Relaxed structures: Pm-3m LaSn3(110) on Im-3m Mo(110)

2 cells of LaSn3(110) on 9 of Mo(110), with [1-1-1] along [1-15]; the film is strained by −1.2% and −1.2% in the plane and +1.4% along its normal. The learned potential PET-MAD placed the film on the substrate, for up to three pairs of terminations. DFT then relaxed up to 6 Å on each side of the interface, with the rest of the substrate held and the rest of the film rigid, and the same atoms of each slab alone.

The interface (8 La, 54 Mo and 24 Sn atoms), relaxed in r2SCAN+rVV10:
86
Lattice="-2.727 -7.713 0 8.1809 0 0 0 0 38.4" pbc="T T F"
Mo -1.819 -6.425 6.65
Mo 0.908 -6.425 6.65
Mo 3.635 -6.425 6.65
Mo -0.001 -3.854 6.65
Mo 2.726 -3.854 6.65
Mo 5.453 -3.854 6.65
Mo 1.817 -1.283 6.65
Mo 4.544 -1.283 6.65
Mo 7.271 -1.283 6.65
Mo -0.909 -5.142 8.77
Mo 1.818 -5.142 8.77
Mo 4.545 -5.142 8.77
Mo 0.909 -2.571 8.77
Mo 3.636 -2.571 8.77
Mo 6.363 -2.571 8.77
Mo 0 0 8.77
Mo 2.727 0 8.77
Mo 5.454 0 8.77
Mo -1.818 -6.428 10.996
Mo 0.909 -6.428 10.996
Mo 3.636 -6.428 10.996
Mo 0 -3.857 10.996
Mo 2.727 -3.857 10.996
Mo 5.454 -3.857 10.996
Mo 1.818 -1.286 10.996
Mo 4.545 -1.286 10.996
Mo 7.272 -1.286 10.996
Mo -2.726 -7.709 13.232
Mo 0.003 -7.708 13.239
Mo 2.724 -7.71 13.241
Mo -0.906 -5.137 13.239
Mo 1.819 -5.142 13.232
Mo 4.545 -5.141 13.233
Mo 0.911 -2.568 13.234
Mo 3.635 -2.571 13.235
Mo 6.363 -2.567 13.224
Mo -1.803 -6.411 15.448
Mo 5.459 -3.86 15.435
Mo -0.012 -3.839 15.433
Mo 4.557 -1.293 15.446
Mo 7.272 -1.279 15.432
Mo 0.907 -6.42 15.463
Mo 3.627 -6.434 15.456
Mo 2.718 -3.85 15.45
Mo 1.823 -1.277 15.451
Mo -2.704 -7.67 17.588
Mo 4.532 -5.157 17.595
Mo 1.743 -5.067 17.601
Mo 0.886 -2.585 17.643
Mo 3.656 -2.552 17.628
Mo 6.369 -2.561 17.598
Mo 2.802 -0.059 17.635
Mo 2.736 -7.694 17.69
Mo -0.917 -5.144 17.685
Sn 5.2 -3.698 19.91
Sn 7.413 -1.276 19.887
Sn -1.08 -6.89 19.975
Sn 2.841 -5.793 19.962
Sn 2.276 -2.275 20.085
La -0.066 -4.184 21.464
La 4.665 -0.701 21.632
Sn 4.972 -6.333 21.855
Sn 5.091 -3.47 23.298
Sn 7.605 -1.523 23.358
Sn -0.434 -7.165 23.478
Sn 2.19 -5.429 23.49
La 4.976 -6.316 25.055
Sn -0.479 -4.388 25.055
La 2.248 -2.459 25.055
Sn 4.976 -0.531 25.055
Sn -0.478 -7.28 26.77
Sn 2.249 -5.352 26.77
Sn 4.976 -3.424 26.77
Sn -0.478 -1.495 26.77
Sn 4.977 -6.325 28.361
La -0.483 -4.388 28.356
Sn 2.25 -2.469 28.361
La 4.971 -0.531 28.356
Sn -0.339 -7.181 30.303
Sn 2.101 -5.456 30.306
Sn 5.115 -3.324 30.303
Sn 7.555 -1.599 30.306
La 4.973 -6.315 31.542
La 2.246 -2.459 31.542
Sn -0.479 -4.393 31.916
Sn 4.975 -0.536 31.916

The strained slab of Pm-3m LaSn3(110) alone (8 La and 24 Sn atoms), relaxed in r2SCAN+rVV10:
32
Lattice="-2.727 -7.713 0 8.1809 0 0 0 0 25.6" pbc="T T F"
Sn -0.668 -7.334 6.88
Sn 2.449 -5.13 6.88
Sn 4.786 -3.477 6.88
Sn -0.278 -1.273 6.88
Sn 4.981 -6.232 8.291
Sn 2.254 -2.376 8.291
La -0.473 -4.303 8.559
La 4.981 -0.447 8.559
Sn -0.446 -7.177 10.161
Sn 2.229 -5.285 10.16
Sn 5.007 -3.321 10.161
Sn -0.498 -1.429 10.16
La 4.982 -6.232 11.821
Sn -0.472 -4.304 11.821
La 2.255 -2.376 11.821
Sn 4.982 -0.448 11.821
Sn -0.472 -7.196 13.535
Sn 2.255 -5.268 13.535
Sn 4.982 -3.34 13.535
Sn -0.472 -1.412 13.535
Sn 4.983 -6.241 15.127
La -0.477 -4.304 15.122
Sn 2.256 -2.385 15.127
La 4.977 -0.448 15.122
Sn -0.333 -7.097 17.069
Sn 2.107 -5.372 17.072
Sn 5.121 -3.241 17.069
Sn 7.561 -1.515 17.072
La 4.979 -6.232 18.307
La 2.252 -2.375 18.307
Sn -0.473 -4.309 18.682
Sn 4.981 -0.452 18.682

The interface (8 La, 54 Mo and 24 Sn atoms), relaxed in r2SCAN+rVV10:
86
Lattice="-2.727 -7.713 0 8.1809 0 0 0 0 40.32" pbc="T T F"
Mo -1.819 -6.425 7.307
Mo 0.908 -6.425 7.307
Mo 3.635 -6.425 7.307
Mo -0.001 -3.854 7.307
Mo 2.726 -3.854 7.307
Mo 5.453 -3.854 7.307
Mo 1.817 -1.283 7.307
Mo 4.544 -1.283 7.307
Mo 7.271 -1.283 7.307
Mo -0.909 -5.142 9.428
Mo 1.818 -5.142 9.428
Mo 4.545 -5.142 9.428
Mo 0.909 -2.571 9.428
Mo 3.636 -2.571 9.428
Mo 6.363 -2.571 9.428
Mo 0 0 9.428
Mo 2.727 0 9.428
Mo 5.454 0 9.428
Mo -1.818 -6.428 11.653
Mo 0.909 -6.428 11.653
Mo 3.636 -6.428 11.653
Mo 0 -3.857 11.653
Mo 2.727 -3.857 11.653
Mo 5.454 -3.857 11.653
Mo 1.818 -1.286 11.653
Mo 4.545 -1.286 11.653
Mo 7.272 -1.286 11.653
Mo -2.719 -7.705 13.894
Mo -0.003 -7.71 13.888
Mo 2.734 -7.708 13.885
Mo -0.908 -5.137 13.886
Mo 1.812 -5.141 13.899
Mo 4.546 -5.127 13.886
Mo 0.91 -2.567 13.899
Mo 3.63 -2.564 13.886
Mo 6.374 -2.567 13.891
Mo -1.822 -6.408 16.09
Mo 0.897 -6.415 16.098
Mo 3.664 -6.414 16.074
Mo 5.464 -3.85 16.092
Mo 2.714 -3.85 16.117
Mo 1.796 -1.272 16.117
Mo 4.533 -1.292 16.07
Mo 7.289 -1.282 16.118
Mo -0.003 -3.843 16.153
Mo 2.739 -7.708 18.115
Mo 4.582 -5.096 18.246
Mo -0.075 -7.633 18.258
Mo -0.904 -5.144 18.343
Mo 1.878 -5.092 18.29
Mo 6.324 -2.612 18.328
Mo 3.636 -2.526 18.255
Mo 0.918 -2.552 18.404
Mo 0.005 -0.028 18.355
Sn 3.654 -6.519 20.413
Sn 4.146 -0.718 20.424
Sn 0.667 -4.535 20.74
Sn 7.379 -1.833 20.782
La -1.448 -7.117 21.482
La 3.943 -3.61 21.535
Sn -1.503 -4.359 23.202
Sn 1.311 -2.36 23.196
Sn 3.987 -0.538 23.325
Sn 3.978 -6.326 23.45
Sn -1.494 -7.237 24.841
Sn 3.978 -3.404 24.877
La 1.177 -5.265 24.965
La 6.744 -1.561 24.99
Sn 3.989 -6.289 26.635
Sn -1.465 -4.361 26.635
Sn 1.262 -2.433 26.635
Sn 3.989 -0.505 26.635
La -1.502 -7.272 28.255
Sn 1.262 -5.34 28.297
La 3.952 -3.416 28.255
Sn 6.716 -1.484 28.297
Sn -1.406 -4.317 29.871
Sn 4.048 -0.461 29.871
Sn 4.195 -6.139 30.131
Sn 1.468 -2.282 30.131
La 1.274 -5.309 31.558
La 6.728 -1.453 31.558
Sn -1.398 -7.204 32.07
Sn 4.056 -3.347 32.07
Sn 4.119 -6.187 33.114
Sn 1.392 -2.331 33.114

The strained slab of Pm-3m LaSn3(110) alone (8 La and 24 Sn atoms), relaxed in r2SCAN+rVV10:
32
Lattice="-2.727 -7.713 0 8.1809 0 0 0 0 26.88" pbc="T T F"
Sn 3.792 -6.296 6.867
Sn 4.121 -0.28 6.933
Sn 1.266 -5.289 8.332
Sn 6.628 -1.304 8.33
La -1.528 -7.128 8.542
La 3.961 -3.322 8.542
Sn -1.437 -4.21 10.033
Sn 3.894 -6.225 10.082
Sn 3.999 -0.366 10.093
Sn 1.297 -2.276 10.22
Sn -1.544 -7.111 11.784
Sn 3.977 -3.349 11.784
La 1.201 -5.248 11.879
La 6.643 -1.376 11.88
Sn 3.948 -6.186 13.509
Sn -1.506 -4.258 13.509
Sn 1.221 -2.33 13.509
Sn 3.948 -0.402 13.509
La -1.543 -7.169 15.129
La 3.911 -3.313 15.129
Sn 1.221 -5.237 15.172
Sn 6.675 -1.381 15.172
Sn -1.447 -4.214 16.746
Sn 4.007 -0.358 16.746
Sn 4.154 -6.035 17.006
Sn 1.427 -2.179 17.006
La 1.234 -5.206 18.432
La 6.688 -1.349 18.432
Sn -1.439 -7.1 18.945
Sn 4.015 -3.244 18.945
Sn 4.078 -6.084 19.988
Sn 1.351 -2.228 19.988

The interface (8 La, 54 Mo and 24 Sn atoms), relaxed in r2SCAN+rVV10:
86
Lattice="-2.727 -7.713 0 8.1809 0 0 0 0 38.4" pbc="T T F"
Mo -1.819 -6.425 6.635
Mo 0.908 -6.425 6.635
Mo 3.635 -6.425 6.635
Mo -0.001 -3.854 6.635
Mo 2.726 -3.854 6.635
Mo 5.453 -3.854 6.635
Mo 1.817 -1.283 6.635
Mo 4.544 -1.283 6.635
Mo 7.271 -1.283 6.635
Mo -0.909 -5.142 8.756
Mo 1.818 -5.142 8.756
Mo 4.545 -5.142 8.756
Mo 0.909 -2.571 8.756
Mo 3.636 -2.571 8.756
Mo 6.363 -2.571 8.756
Mo 0 0 8.756
Mo 2.727 0 8.756
Mo 5.454 0 8.756
Mo -1.818 -6.428 10.981
Mo 0.909 -6.428 10.981
Mo 3.636 -6.428 10.981
Mo 0 -3.857 10.981
Mo 2.727 -3.857 10.981
Mo 5.454 -3.857 10.981
Mo 1.818 -1.286 10.981
Mo 4.545 -1.286 10.981
Mo 7.272 -1.286 10.981
Mo -0.005 -7.709 13.208
Mo 5.448 -7.704 13.215
Mo -0.91 -5.139 13.214
Mo 1.821 -5.139 13.214
Mo 4.543 -5.134 13.216
Mo 0.906 -2.569 13.216
Mo 3.634 -2.567 13.211
Mo 6.369 -2.573 13.212
Mo 5.46 -0.003 13.211
Mo -1.838 -6.4 15.426
Mo 0.924 -6.435 15.413
Mo 0.006 -3.863 15.447
Mo 2.718 -3.848 15.444
Mo 5.45 -3.847 15.414
Mo 1.799 -1.276 15.423
Mo 4.56 -1.299 15.398
Mo 3.632 -6.425 15.466
Mo 7.279 -1.284 15.468
Mo 0.001 -7.685 17.472
Mo -0.905 -5.122 17.585
Mo 4.524 -5.126 17.608
Mo 3.663 -2.559 17.585
Mo 6.397 -2.562 17.609
Mo 5.449 -0.048 17.618
Mo 5.456 -7.635 17.683
Mo 1.753 -5.175 17.659
Mo 0.959 -2.551 17.656
Sn 3.349 -6.411 19.95
Sn 2.319 -3.521 19.992
Sn -0.324 -1.616 19.982
La 2.902 -0.214 20.294
La 5.592 -3.97 20.411
Sn 0.218 -4.948 21.871
Sn 5.694 -6.875 21.97
Sn 5.548 -1.139 22.057
La 2.947 -5.857 23.568
La 0.247 -2.054 23.57
Sn 2.943 -0.091 23.603
Sn 5.674 -3.96 23.653
Sn 5.715 -6.829 25.231
Sn 0.261 -4.9 25.231
Sn 2.988 -2.972 25.231
Sn 5.715 -1.044 25.231
Sn 2.988 -5.864 26.945
La 5.715 -3.936 26.945
Sn 0.261 -2.008 26.945
La 2.988 -0.08 26.945
Sn 5.694 -6.843 28.584
Sn 0.288 -4.882 28.583
Sn 2.967 -2.987 28.584
Sn 5.742 -1.026 28.583
La 2.984 -5.862 30.262
La 0.257 -2.006 30.262
Sn 5.714 -3.938 30.41
Sn 2.987 -0.082 30.41
Sn -2.276 -6.687 31.838
Sn 0.073 -5.032 31.847
Sn 3.178 -2.83 31.838
Sn 5.527 -1.176 31.847

The strained slab of Pm-3m LaSn3(110) alone (8 La and 24 Sn atoms), relaxed in r2SCAN+rVV10:
32
Lattice="-2.727 -7.713 0 8.1809 0 0 0 0 25.6" pbc="T T F"
Sn 2.979 -5.819 6.926
Sn 0.252 -1.962 6.926
La 5.706 -3.89 7.237
La 2.979 -0.033 7.237
Sn 5.578 -6.873 8.534
Sn 0.379 -4.764 8.537
Sn 2.851 -3.016 8.534
Sn 5.833 -0.907 8.537
La 2.982 -5.817 10.471
Sn 5.708 -3.889 10.471
La 0.255 -1.961 10.471
Sn 2.981 -0.032 10.471
Sn 5.71 -6.78 12.062
Sn 0.256 -4.852 12.062
Sn 2.983 -2.924 12.062
Sn 5.71 -0.996 12.062
Sn 2.983 -5.816 13.776
La 5.71 -3.888 13.776
Sn 0.256 -1.96 13.776
La 2.983 -0.032 13.776
Sn 5.688 -6.795 15.414
Sn 0.282 -4.834 15.413
Sn 2.961 -2.939 15.414
Sn 5.736 -0.977 15.413
La 2.979 -5.814 17.093
La 0.252 -1.958 17.093
Sn 5.708 -3.89 17.241
Sn 2.982 -0.033 17.241
Sn -2.281 -6.639 18.668
Sn 0.067 -4.984 18.678
Sn 3.172 -2.782 18.668
Sn 5.521 -1.128 18.678
